Relaxed structures: Fm-3m CaS(100) on R-3m RbErS2(0001)

5 cells of CaS(100) on 6 of RbErS2(0001), with [011] along [11-20]; the film is strained by +3.4% and −0.5% in the plane and −0.3% along its normal. The learned potential PET-MAD placed the film on the substrate, for up to three pairs of terminations. DFT then relaxed up to 6 Å on each side of the interface, with the rest of the substrate held and the rest of the film rigid, and the same atoms of each slab alone.

The interface (35 Ca, 18 Er, 18 Rb and 71 S atoms), relaxed in r2SCAN+rVV10:
142
Lattice="-1.9996 3.4635 0 -17.9968 -10.3904 0 0 0 57.6" pbc="T T F"
Rb -16.019 -6.94 7.296
Rb -10.021 -3.477 7.296
Rb -4.022 -0.013 7.296
S -17.998 -8.079 9.38
S -14.004 -8.083 9.359
S -11.999 -4.616 9.38
S -8.005 -4.62 9.359
S -6 -1.153 9.38
S -2.006 -1.156 9.359
Er -13.988 -5.767 10.838
Er -7.989 -2.304 10.838
Er -1.99 1.16 10.838
Er -16.018 -9.246 10.872
Er -10.019 -5.783 10.872
Er -4.021 -2.319 10.872
S -15.988 -6.919 12.358
S -12.013 -6.933 12.358
S -9.989 -3.455 12.358
S -6.014 -3.469 12.358
S -3.99 0.008 12.358
S -0.015 -0.006 12.358
Rb -17.997 -8.081 14.676
Rb -13.997 -8.081 14.676
Rb -11.998 -4.618 14.676
Rb -7.999 -4.618 14.676
Rb -5.999 -1.154 14.676
Rb -2 -1.154 14.676
S -15.997 -9.236 17.02
S -13.998 -5.772 17.02
S -9.998 -5.772 17.02
S -7.999 -2.309 17.02
S -3.999 -2.309 17.02
S -2 1.155 17.02
Er -15.997 -6.927 18.481
Er -11.998 -6.927 18.481
Er -9.998 -3.463 18.481
Er -5.999 -3.463 18.481
Er -3.999 0 18.481
Er 0 0 18.481
S -17.997 -8.081 19.941
S -13.997 -8.081 19.941
S -11.998 -4.618 19.941
S -7.999 -4.618 19.941
S -5.999 -1.154 19.941
S -2 -1.154 19.941
Rb -15.997 -9.236 22.285
Rb -13.998 -5.772 22.285
Rb -9.998 -5.772 22.285
Rb -7.999 -2.309 22.285
Rb -3.999 -2.309 22.285
Rb -2 1.155 22.285
S -17.992 -10.387 24.629
S -16.01 -6.933 24.633
S -11.994 -6.924 24.629
S -10.011 -3.47 24.637
S -5.987 -3.456 24.645
S -4.012 -0.007 24.644
Er -18.018 -8.093 26.103
Er -13.983 -8.072 26.089
Er -12.027 -4.634 26.111
Er -7.985 -4.609 26.089
Er -6.02 -1.166 26.131
Er -1.985 -1.146 26.09
S -16.005 -9.24 27.561
S -14.008 -5.777 27.556
S -10.01 -5.778 27.561
S -8.005 -2.312 27.561
S -3.994 -2.305 27.584
S -1.994 1.159 27.555
Rb -16.023 -6.941 29.6
Rb -10.006 -3.466 29.591
Rb -3.953 0.028 29.612
S -17.184 -7.617 33.197
S -10.006 -3.473 33.188
S -2.828 0.671 33.196
Ca -2.007 3.454 33.245
S -13.619 -5.559 33.253
Ca -12.834 -2.797 33.297
S -6.394 -1.388 33.255
Ca -9.177 -0.685 33.297
Ca -16.387 -4.848 33.365
Ca -5.627 1.364 33.363
Ca -10.006 -3.473 36.048
S -2.008 3.454 36.048
Ca -17.213 -7.634 36.053
Ca -13.601 -5.548 36.075
S -16.41 -4.861 36.099
S -12.803 -2.778 36.071
Ca -6.411 -1.397 36.075
S -9.21 -0.704 36.072
Ca -2.8 0.688 36.052
S -5.603 1.379 36.098
S -17.205 -7.629 38.895
S -13.606 -5.551 38.895
Ca -16.406 -4.858 38.895
S -10.007 -3.472 38.895
Ca -12.806 -2.78 38.895
S -6.407 -1.394 38.895
Ca -9.207 -0.702 38.895
S -2.808 0.684 38.895
Ca -5.607 1.376 38.895
Ca -2.008 3.454 38.895
Ca -17.205 -7.629 41.728
Ca -13.606 -5.551 41.728
S -16.406 -4.858 41.728
Ca -10.007 -3.472 41.728
S -12.806 -2.78 41.728
Ca -6.407 -1.394 41.728
S -9.207 -0.702 41.728
Ca -2.808 0.684 41.728
S -5.607 1.376 41.728
S -2.008 3.454 41.728
S -17.205 -7.629 44.561
S -13.606 -5.551 44.561
Ca -16.406 -4.858 44.561
S -10.007 -3.472 44.561
Ca -12.806 -2.78 44.561
S -6.407 -1.394 44.561
Ca -9.207 -0.702 44.561
S -2.808 0.684 44.561
Ca -5.607 1.376 44.561
Ca -2.008 3.454 44.561
Ca -17.201 -7.63 47.405
Ca -13.602 -5.552 47.405
S -16.405 -4.86 47.37
Ca -10.002 -3.474 47.405
S -12.806 -2.782 47.37
Ca -6.403 -1.396 47.405
S -9.206 -0.704 47.37
Ca -2.804 0.682 47.405
S -5.607 1.375 47.37
S -2.008 3.453 47.37
Ca -16.4 -4.862 50.145
Ca -12.801 -2.784 50.145
Ca -9.201 -0.706 50.145
Ca -5.602 1.372 50.145
Ca -2.003 3.45 50.145
S -17.201 -7.632 50.229
S -13.601 -5.554 50.229
S -10.002 -3.476 50.229
S -6.403 -1.398 50.229
S -2.803 0.681 50.229

The strained slab of Fm-3m CaS(100) alone (35 Ca and 35 S atoms), relaxed in r2SCAN+rVV10:
70
Lattice="-1.9996 3.4635 0 -17.9968 -10.3904 0 0 0 30.24" pbc="T T F"
S -17.208 -7.631 6.622
S -13.608 -5.554 6.62
S -10.009 -3.476 6.617
S -6.408 -1.397 6.621
S -2.81 0.682 6.62
Ca -16.406 -4.862 6.707
Ca -12.808 -2.785 6.704
Ca -9.206 -0.706 6.704
Ca -5.607 1.373 6.705
Ca -2.008 3.451 6.706
Ca -17.208 -7.63 9.446
Ca -13.608 -5.552 9.445
Ca -10.009 -3.474 9.443
Ca -6.409 -1.397 9.446
Ca -2.811 0.683 9.446
S -16.41 -4.859 9.476
S -12.81 -2.781 9.477
S -9.211 -0.703 9.477
S -5.611 1.377 9.478
S -2.011 3.454 9.478
S -17.21 -7.628 12.289
S -13.61 -5.55 12.289
Ca -16.41 -4.857 12.289
S -10.011 -3.472 12.289
Ca -12.81 -2.779 12.289
S -6.412 -1.394 12.289
Ca -9.211 -0.701 12.289
S -2.812 0.684 12.289
Ca -5.612 1.377 12.289
Ca -2.012 3.455 12.289
Ca -17.21 -7.628 15.122
Ca -13.61 -5.55 15.122
S -16.41 -4.857 15.122
Ca -10.011 -3.472 15.122
S -12.81 -2.779 15.122
Ca -6.412 -1.394 15.122
S -9.211 -0.701 15.122
Ca -2.812 0.684 15.122
S -5.612 1.377 15.122
S -2.012 3.455 15.122
S -17.21 -7.628 17.955
S -13.61 -5.55 17.955
Ca -16.41 -4.857 17.955
S -10.011 -3.472 17.955
Ca -12.81 -2.779 17.955
S -6.412 -1.394 17.955
Ca -9.211 -0.701 17.955
S -2.812 0.684 17.955
Ca -5.612 1.377 17.955
Ca -2.012 3.455 17.955
Ca -17.205 -7.629 20.799
Ca -13.606 -5.551 20.799
S -16.409 -4.859 20.764
Ca -10.006 -3.473 20.799
S -12.81 -2.781 20.764
Ca -6.407 -1.395 20.799
S -9.21 -0.703 20.764
Ca -2.808 0.683 20.799
S -5.611 1.375 20.764
S -2.012 3.453 20.764
Ca -16.404 -4.861 23.539
Ca -12.805 -2.783 23.539
Ca -9.206 -0.705 23.539
Ca -5.606 1.373 23.539
Ca -2.007 3.451 23.539
S -17.205 -7.631 23.623
S -13.606 -5.553 23.623
S -10.006 -3.475 23.623
S -6.407 -1.397 23.623
S -2.808 0.681 23.623
